Relaxed structures: P63/mmc NbSe2(0001) on Pnma Fe3C(110)

7 cells of NbSe2(0001) on 2 of Fe3C(110), with [1-540] along [001]; the film is strained by +4.7% and −1.0% in the plane and −1.0% along its normal. The learned potential PET-MAD placed the film on the substrate, for up to three pairs of terminations. DFT then relaxed up to 6 Å on each side of the interface, with the rest of the substrate held and the rest of the film rigid, and the same atoms of each slab alone.

The interface (24 C, 72 Fe, 14 Nb and 28 Se atoms), relaxed in r2SCAN+rVV10:
138
Lattice="-9.0766 0 0 -4.5383 -8.3196 0 0 0 35.84" pbc="T T F"
C -11.629 -5.329 6.717
C -7.091 -5.329 6.717
Fe -8.339 -3.724 6.673
Fe -3.801 -3.724 6.673
Fe -7.547 -1.448 7.069
Fe -3.009 -1.448 7.069
Fe -12.083 -7.258 7.17
Fe -7.545 -7.258 7.17
Fe -5.276 -0.045 7.279
Fe -0.738 -0.045 7.279
Fe -9.816 -5.854 7.379
Fe -5.278 -5.854 7.379
C -9.36 -1.973 7.731
C -4.822 -1.973 7.731
Fe -10.608 -3.578 7.776
Fe -6.07 -3.578 7.776
C -8.793 -6.934 8.742
C -4.255 -6.934 8.742
Fe -7.545 -5.33 8.698
Fe -3.007 -5.33 8.698
Fe -8.337 -3.054 9.094
Fe -3.798 -3.054 9.094
Fe -8.339 -0.543 9.195
Fe -3.801 -0.543 9.195
Fe -6.07 -1.65 9.304
Fe -1.532 -1.65 9.304
Fe -10.606 -7.459 9.404
Fe -6.068 -7.459 9.404
Fe -9.814 -5.183 9.801
Fe -5.276 -5.183 9.801
C -6.524 -3.578 9.756
C -1.986 -3.578 9.756
Fe -8.339 -6.935 10.723
Fe -3.801 -6.935 10.723
C -7.091 -0.22 10.767
C -2.552 -0.22 10.767
Fe -7.547 -4.659 11.119
Fe -3.009 -4.659 11.119
Fe -7.545 -2.148 11.22
Fe -3.007 -2.148 11.22
Fe -9.814 -3.255 11.329
Fe -5.276 -3.255 11.329
Fe -5.278 -0.745 11.429
Fe -0.74 -0.745 11.429
Fe -10.608 -6.788 11.826
Fe -6.07 -6.788 11.826
C -9.36 -5.184 11.781
C -4.822 -5.184 11.781
Fe -7.545 -0.22 12.748
Fe -3.007 -0.22 12.748
C -8.786 -1.806 12.781
C -4.264 -1.818 12.782
Fe -8.351 -6.278 13.125
Fe -3.808 -6.269 13.156
Fe -3.793 -3.753 13.237
Fe -8.353 -3.745 13.228
Fe -6.072 -4.868 13.34
Fe -10.617 -4.872 13.373
Fe -6.072 -2.359 13.409
Fe -1.512 -2.348 13.421
C -11.085 -6.786 13.834
C -6.537 -6.763 13.827
Fe -5.291 -0.064 13.85
Fe -0.741 -0.013 13.877
Fe -8.344 -1.78 14.743
C -7.128 -3.419 14.75
C -2.488 -3.45 14.772
Fe -3.783 -1.857 14.761
Fe -7.558 -7.88 15.169
Fe -7.577 -5.348 15.22
Fe -12.116 -7.784 15.268
Fe -3.061 -5.329 15.313
Fe -9.833 -6.48 15.396
Fe -5.33 -3.879 15.443
Fe -5.35 -6.439 15.465
Fe -9.778 -3.962 15.528
Fe -6.114 -1.599 15.743
Fe -1.52 -1.651 15.779
C -4.842 -0.059 15.847
C -0.312 -0.049 15.866
Fe -7.649 -3.341 16.707
C -4.496 -4.967 16.807
Fe -3.002 -3.515 16.776
C -8.669 -5.11 16.869
Fe -3.81 -1.222 17.131
Fe -8.361 -7.059 17.31
Fe -8.401 -1.052 17.264
Fe -3.959 -6.763 17.395
Fe -10.657 -8.209 17.46
Fe -6.138 -8.176 17.527
Fe -10.56 -5.675 17.529
Fe -6.481 -5.387 17.502
C -2.113 -1.907 17.514
C -6.693 -1.825 17.506
Fe -5.315 -3.175 17.809
Fe -9.837 -3.235 17.929
Se -7.399 -7.32 19.68
Se -9.205 -1.369 19.728
Se -4.078 -6.186 19.832
Se -9.982 -4.955 19.844
Se -6.698 -3.815 19.828
Se -3.641 -2.567 19.822
Se -6.074 -0.12 19.903
Nb -5.447 -7.753 21.407
Nb -10.62 -2.926 21.38
Nb -11.234 -6.516 21.544
Nb -7.987 -5.37 21.455
Nb -4.759 -4.228 21.488
Nb -7.343 -1.816 21.473
Nb -4.073 -0.574 21.463
Se -9.331 -1.388 23.026
Se -7.359 -7.321 23.063
Se -4.16 -6.204 23.1
Se -9.952 -4.879 23.068
Se -6.724 -3.788 23.088
Se -3.482 -2.578 23.058
Se -6.063 -0.215 23.092
Se -12.604 -8.133 26.076
Se -9.363 -6.944 26.076
Se -6.121 -5.755 26.076
Se -2.879 -4.567 26.076
Se -8.714 -3.378 26.076
Se -5.473 -2.19 26.076
Se -2.231 -1.002 26.076
Nb -5.494 -7.725 27.698
Nb -11.329 -6.536 27.698
Nb -8.087 -5.348 27.698
Nb -4.846 -4.159 27.698
Nb -10.68 -2.971 27.698
Nb -7.439 -1.782 27.698
Nb -4.197 -0.594 27.698
Se -12.605 -8.133 29.342
Se -9.363 -6.945 29.342
Se -6.121 -5.756 29.342
Se -2.88 -4.568 29.342
Se -8.715 -3.379 29.342
Se -5.473 -2.191 29.342
Se -2.231 -1.002 29.342

The strained slab of P63/mmc NbSe2(0001) alone (14 Nb and 28 Se atoms), relaxed in r2SCAN+rVV10:
42
Lattice="-9.0766 0 0 -4.5383 -8.3196 0 0 0 23.04" pbc="T T F"
Se -7.386 -7.385 6.738
Se -4.145 -6.197 6.738
Se -9.98 -5.008 6.738
Se -6.738 -3.82 6.738
Se -3.496 -2.631 6.738
Se -9.331 -1.442 6.738
Se -6.09 -0.254 6.738
Nb -5.418 -7.789 8.391
Nb -11.253 -6.6 8.391
Nb -8.012 -5.412 8.391
Nb -4.77 -4.223 8.391
Nb -10.605 -3.035 8.391
Nb -7.364 -1.846 8.391
Nb -4.122 -0.658 8.391
Se -7.391 -7.384 10.023
Se -4.149 -6.196 10.023
Se -9.984 -5.007 10.023
Se -6.743 -3.819 10.023
Se -3.501 -2.63 10.023
Se -9.336 -1.442 10.023
Se -6.094 -0.253 10.023
Se -12.639 -8.139 12.977
Se -9.397 -6.95 12.977
Se -6.155 -5.762 12.977
Se -2.914 -4.573 12.977
Se -8.749 -3.385 12.977
Se -5.507 -2.196 12.977
Se -2.265 -1.008 12.977
Nb -5.528 -7.731 14.599
Nb -11.363 -6.542 14.599
Nb -8.121 -5.354 14.599
Nb -4.88 -4.165 14.599
Nb -1.638 -2.977 14.599
Nb -7.473 -1.788 14.599
Nb -4.232 -0.6 14.599
Se -12.639 -8.139 16.243
Se -9.397 -6.951 16.243
Se -6.156 -5.762 16.243
Se -2.914 -4.574 16.243
Se -8.749 -3.385 16.243
Se -5.507 -2.196 16.243
Se -2.266 -1.008 16.243

The interface (24 C, 72 Fe, 14 Nb and 28 Se atoms), relaxed in r2SCAN+rVV10:
138
Lattice="-9.0766 0 0 -4.5383 -8.3196 0 0 0 35.84" pbc="T T F"
C -11.629 -5.329 6.594
C -7.091 -5.329 6.594
Fe -7.547 -1.448 6.946
Fe -3.009 -1.448 6.946
Fe -12.083 -7.258 7.046
Fe -7.545 -7.258 7.046
Fe -5.276 -0.045 7.155
Fe -0.738 -0.045 7.155
Fe -9.816 -5.854 7.256
Fe -5.278 -5.854 7.256
C -9.36 -1.973 7.608
C -4.822 -1.973 7.608
Fe -10.608 -3.578 7.652
Fe -6.07 -3.578 7.652
C -8.793 -6.934 8.619
C -4.255 -6.934 8.619
Fe -7.545 -5.33 8.574
Fe -3.007 -5.33 8.574
Fe -8.337 -3.054 8.971
Fe -3.798 -3.054 8.971
Fe -8.339 -0.543 9.071
Fe -3.801 -0.543 9.071
Fe -6.07 -1.65 9.18
Fe -1.532 -1.65 9.18
Fe -10.606 -7.459 9.281
Fe -6.068 -7.459 9.281
C -6.524 -3.578 9.633
C -1.986 -3.578 9.633
Fe -9.814 -5.183 9.677
Fe -5.276 -5.183 9.677
Fe -8.339 -6.935 10.599
Fe -3.801 -6.935 10.599
C -7.091 -0.22 10.644
C -2.552 -0.22 10.644
Fe -7.547 -4.659 10.996
Fe -3.009 -4.659 10.996
Fe -7.545 -2.148 11.096
Fe -3.007 -2.148 11.096
Fe -9.814 -3.255 11.205
Fe -5.276 -3.255 11.205
Fe -5.278 -0.745 11.306
Fe -0.74 -0.745 11.306
Fe -10.608 -6.788 11.702
Fe -6.07 -6.788 11.702
C -9.36 -5.184 11.658
C -4.822 -5.184 11.658
Fe -7.545 -0.22 12.624
Fe -3.007 -0.22 12.624
C -8.793 -1.825 12.669
C -4.255 -1.825 12.669
Fe -8.34 -6.261 13.037
Fe -3.8 -6.274 13.009
Fe -8.322 -3.762 13.121
Fe -3.807 -3.767 13.128
Fe -10.591 -4.861 13.235
Fe -6.061 -4.866 13.274
Fe -6.051 -2.354 13.305
Fe -1.524 -2.376 13.294
C -11.057 -6.758 13.717
C -6.531 -6.781 13.708
Fe -0.768 -0.067 13.711
Fe -5.292 -0.023 13.74
Fe -8.361 -1.839 14.607
Fe -3.816 -1.822 14.611
C -7.055 -3.417 14.674
C -2.55 -3.43 14.672
Fe -12.108 -7.883 15.029
Fe -7.576 -7.846 15.088
Fe -2.969 -5.366 15.121
Fe -7.531 -5.387 15.205
Fe -5.268 -6.508 15.276
Fe -9.85 -6.444 15.378
Fe -9.833 -3.904 15.387
Fe -5.263 -3.89 15.454
Fe -6.124 -1.594 15.641
Fe -1.615 -1.632 15.635
C -0.364 -0.067 15.678
C -4.872 -0.046 15.721
C -4.273 -5.243 16.546
Fe -7.531 -3.432 16.602
Fe -3.089 -3.456 16.656
C -8.872 -4.963 16.76
Fe -8.454 -1.141 16.967
Fe -3.875 -1.142 17.006
Fe -12.841 -7.052 17.234
Fe -8.375 -6.946 17.311
Fe -6.145 -8.277 17.445
Fe -10.678 -8.195 17.398
Fe -6.094 -5.599 17.366
C -2.208 -1.874 17.434
C -6.816 -1.817 17.4
Fe -10.684 -5.444 17.544
Fe -9.823 -3.08 17.731
Fe -5.377 -2.914 17.864
Fe -3.953 -4.87 18.391
Fe -8.016 -4.76 18.537
Se -12.279 -7.523 19.796
Se -9.072 -6.442 19.897
Se -5.868 -5.247 19.874
Se -2.424 -4.009 19.94
Se -8.464 -2.72 19.878
Se -5.088 -1.576 19.893
Se -1.867 -0.315 19.947
Nb -7.809 -4.718 21.535
Nb -4.505 -3.599 21.486
Nb -7.096 -1.199 21.507
Nb -5.138 -7.12 21.583
Nb -11.009 -5.969 21.564
Nb -1.286 -2.346 21.586
Nb -3.838 -0.011 21.583
Se -5.813 -5.129 23.14
Se -5.136 -1.638 23.131
Se -12.251 -7.573 23.159
Se -9.032 -6.339 23.173
Se -2.563 -3.975 23.17
Se -8.379 -2.756 23.168
Se -1.885 -0.37 23.212
Se -10.276 -7.928 26.174
Se -7.034 -6.74 26.174
Se -3.793 -5.551 26.174
Se -9.628 -4.363 26.174
Se -6.386 -3.174 26.174
Se -3.144 -1.986 26.174
Se -8.979 -0.797 26.174
Nb -5.068 -7.148 27.797
Nb -10.903 -5.959 27.797
Nb -7.661 -4.771 27.797
Nb -4.42 -3.582 27.797
Nb -10.255 -2.394 27.797
Nb -7.013 -1.205 27.797
Nb -3.772 -0.017 27.797
Se -10.276 -7.928 29.441
Se -7.034 -6.739 29.441
Se -3.792 -5.551 29.441
Se -9.627 -4.362 29.441
Se -6.386 -3.174 29.441
Se -3.144 -1.985 29.441
Se -8.979 -0.797 29.441

The interface (24 C, 72 Fe, 14 Nb and 28 Se atoms), relaxed in r2SCAN+rVV10:
138
Lattice="-9.0766 0 0 -4.5383 -8.3196 0 0 0 38.4" pbc="T T F"
Fe -9.814 -1.973 7.557
Fe -5.276 -1.973 7.557
C -11.629 -5.329 8.523
C -7.091 -5.329 8.523
Fe -8.339 -3.724 8.479
Fe -3.801 -3.724 8.479
Fe -7.547 -1.448 8.875
Fe -3.009 -1.448 8.875
Fe -12.083 -7.258 8.976
Fe -7.545 -7.258 8.976
Fe -5.276 -0.045 9.085
Fe -0.738 -0.045 9.085
Fe -9.816 -5.854 9.185
Fe -5.278 -5.854 9.185
C -9.36 -1.973 9.537
C -4.822 -1.973 9.537
Fe -10.608 -3.578 9.582
Fe -6.07 -3.578 9.582
C -8.793 -6.934 10.548
C -4.255 -6.934 10.548
Fe -7.545 -5.33 10.504
Fe -3.007 -5.33 10.504
Fe -8.337 -3.054 10.9
Fe -3.798 -3.054 10.9
Fe -8.339 -0.543 11.001
Fe -3.801 -0.543 11.001
Fe -6.07 -1.65 11.11
Fe -1.532 -1.65 11.11
Fe -10.606 -7.459 11.21
Fe -6.068 -7.459 11.21
Fe -9.814 -5.183 11.607
Fe -5.276 -5.183 11.607
C -6.524 -3.578 11.562
C -1.986 -3.578 11.562
Fe -8.339 -6.935 12.529
Fe -3.801 -6.935 12.529
C -7.091 -0.22 12.573
C -2.552 -0.22 12.573
Fe -7.547 -4.659 12.925
Fe -3.009 -4.659 12.925
Fe -7.545 -2.148 13.026
Fe -3.007 -2.148 13.026
Fe -9.814 -3.255 13.135
Fe -5.276 -3.255 13.135
Fe -5.278 -0.745 13.235
Fe -0.74 -0.745 13.235
Fe -10.608 -6.788 13.632
Fe -6.07 -6.788 13.632
C -9.36 -5.184 13.587
C -4.822 -5.184 13.587
Fe -7.543 -0.213 14.546
C -8.821 -1.822 14.565
C -4.216 -1.785 14.635
Fe -3.011 -0.192 14.55
Fe -8.324 -6.247 14.969
Fe -3.81 -6.243 14.952
Fe -10.624 -4.853 15.149
Fe -8.35 -3.766 15.061
Fe -3.792 -3.705 15.083
Fe -6.037 -4.862 15.189
Fe -6.04 -2.359 15.186
Fe -1.562 -2.353 15.232
C -11.073 -6.781 15.601
C -6.53 -6.78 15.63
Fe -0.757 -0.059 15.634
Fe -5.24 -0.041 15.638
Fe -8.398 -1.838 16.511
C -2.524 -3.454 16.61
C -7.058 -3.41 16.561
Fe -3.818 -1.806 16.725
Fe -12.144 -7.829 16.939
Fe -7.56 -7.831 17.065
Fe -2.973 -5.359 17.094
Fe -7.505 -5.286 17.111
Fe -5.285 -6.481 17.168
Fe -9.819 -6.449 17.161
Fe -9.822 -3.942 17.313
Fe -5.277 -3.854 17.38
Fe -6.246 -1.624 17.439
Fe -1.428 -1.723 17.644
C -4.855 -0.076 17.605
C -0.309 -0.082 17.622
C -8.854 -5.099 18.468
C -4.332 -5.142 18.455
Fe -3.035 -3.447 18.64
Fe -7.709 -3.305 18.612
C -2.83 -1.402 18.753
Fe -10.797 -7.919 18.953
Fe -6.204 -8.191 19.147
Fe -8.492 -6.876 19.137
Fe -8.383 -1.032 19.055
Fe -3.912 -6.873 19.228
Fe -6.118 -5.618 19.196
C -6.598 -1.579 19.236
Fe -4.678 -1.515 19.239
Fe -10.563 -5.384 19.462
Se -2.415 -3.764 21.279
Se -12.097 -7.357 21.415
Se -8.277 -2.594 21.376
Se -8.813 -6.231 21.475
Se -5.69 -4.952 21.484
Se -1.747 -0.191 21.52
Se -4.935 -1.434 21.578
Nb -10.835 -5.695 23.024
Nb -10.219 -2.247 23.045
Nb -4.998 -6.909 23.109
Nb -7.642 -4.542 23.101
Nb -4.318 -3.454 23.091
Nb -6.975 -1.047 23.088
Nb -8.244 -8.145 23.185
Se -12.079 -7.332 24.651
Se -8.908 -6.136 24.713
Se -5.664 -4.962 24.726
Se -2.379 -3.806 24.702
Se -8.264 -2.589 24.7
Se -5.006 -1.462 24.725
Se -1.703 -0.24 24.717
Se -10.131 -7.733 27.707
Se -6.889 -6.545 27.707
Se -3.648 -5.356 27.707
Se -9.483 -4.168 27.707
Se -6.241 -2.979 27.707
Se -2.999 -1.791 27.707
Se -8.834 -0.602 27.707
Nb -8.165 -8.141 29.33
Nb -4.923 -6.953 29.33
Nb -10.758 -5.764 29.33
Nb -7.516 -4.575 29.33
Nb -4.275 -3.387 29.33
Nb -10.11 -2.199 29.33
Nb -6.868 -1.01 29.33
Se -10.131 -7.733 30.974
Se -6.889 -6.544 30.974
Se -3.647 -5.356 30.974
Se -9.482 -4.167 30.974
Se -6.241 -2.979 30.974
Se -2.999 -1.79 30.974
Se -8.834 -0.602 30.974
